Relaxed crystal structures

Sr3Al2As4 (C2/c), relaxed in r2SCAN+rVV10:
{"group": "C2/c", "cell": {"a": 13.497, "b": 10.443, "c": 6.808, "beta": 90.5}, "sites": [["Sr", "4e", 0, 0.0982, 0.25], ["Sr", "8f", 0.1221, 0.3705, 0.5387], ["Al", "8f", 0.2051, 0.1233, 0.9189], ["As", "8f", 0.116, 0.3245, 0.0245], ["As", "8f", 0.159, 0.0822, 0.5742]]}

Sr3In2As4 (Pnnm), relaxed in r2SCAN+rVV10:
{"group": "Pnnm", "cell": {"a": 16.659, "b": 6.948, "c": 4.435}, "sites": [["Sr", "2a", 0, 0, 0], ["Sr", "4g", 0.1982, 0.2911, 0], ["In", "4g", 0.0856, 0.6364, 0.5], ["As", "4g", 0.069, 0.2568, 0.5], ["As", "4g", 0.1673, 0.7615, 0]]}

Sr3Cd2As4 (C2/m), relaxed in r2SCAN+rVV10:
{"group": "C2/m", "cell": {"a": 17.091, "b": 4.45, "c": 7.084, "beta": 118}, "sites": [["Sr", "2d", 0, 0.5, 0.5], ["Sr", "4i", 0.3588, 0, 0.7928], ["Cd", "4i", 0.8312, 0, 0.1369], ["As", "4i", 0.292, 0, 0.2947], ["As", "4i", 0.9993, 0, 0.1753]]}

K2Cd3As4 (Ibam), relaxed in r2SCAN+rVV10:
{"group": "Ibam", "cell": {"a": 6.804, "b": 13.499, "c": 10.468}, "sites": [["K", "8j", 0.2806, 0.1094, 0], ["Cd", "4a", 0, 0, 0.25], ["Cd", "8g", 0, 0.2676, 0.25], ["As", "16k", 0.282, 0.3665, 0.1187]]}

Sr3Ge2As4 (C2/c), relaxed in r2SCAN+rVV10:
{"group": "C2/c", "cell": {"a": 9.302, "b": 16.977, "c": 7.218, "beta": 121.02}, "sites": [["Sr", "4e", 0, 0.3054, 0.25], ["Sr", "4e", 0, 0.5639, 0.25], ["Sr", "4e", 0, 0.8124, 0.25], ["Ge", "8f", 0.1542, 0.0602, 0.3376], ["As", "8f", 0.2448, 0.0619, 0.7319], ["As", "8f", 0.2476, 0.1801, 0.2508]]}

Ru3As4Te2 (Pnnm), relaxed in r2SCAN+rVV10:
{"group": "Pnnm", "cell": {"a": 5.42, "b": 6.27, "c": 9.892}, "sites": [["Ru", "2a", 0, 0, 0], ["Ru", "4e", 0, 0, 0.3037], ["Te", "4g", 0.2119, 0.3685, 0], ["As", "8h", 0.1727, 0.3662, 0.3341]]}

Os3As4Te2 (Pnnm), relaxed in r2SCAN+rVV10:
{"group": "Pnnm", "cell": {"a": 5.42, "b": 6.275, "c": 9.996}, "sites": [["Os", "2a", 0, 0, 0], ["Os", "4e", 0, 0, 0.3041], ["Te", "4g", 0.2139, 0.3689, 0], ["As", "8h", 0.1724, 0.366, 0.3335]]}

Os3As4Te2 (P21/c), relaxed in r2SCAN+rVV10:
{"group": "P2_1/c", "cell": {"a": 8.565, "b": 6.279, "c": 6.357, "beta": 96.48}, "sites": [["Os", "2a", 0, 0, 0], ["Os", "4e", 0.3033, -0.0075, 0.2839], ["As", "4e", 0.0525, 0.1324, 0.375], ["As", "4e", 0.2555, 0.8555, 0.9261], ["Te", "4e", 0.393, 0.1245, 0.6758]]}

Ru3As4Te2 (P21/c), relaxed in r2SCAN+rVV10:
{"group": "P2_1/c", "cell": {"a": 8.521, "b": 6.275, "c": 6.34, "beta": 97.16}, "sites": [["Ru", "2a", 0, 0, 0], ["Ru", "4e", 0.3026, -0.008, 0.2854], ["As", "4e", 0.0521, 0.1317, 0.3748], ["As", "4e", 0.2547, 0.8556, 0.9268], ["Te", "4e", 0.3925, 0.1251, 0.6788]]}
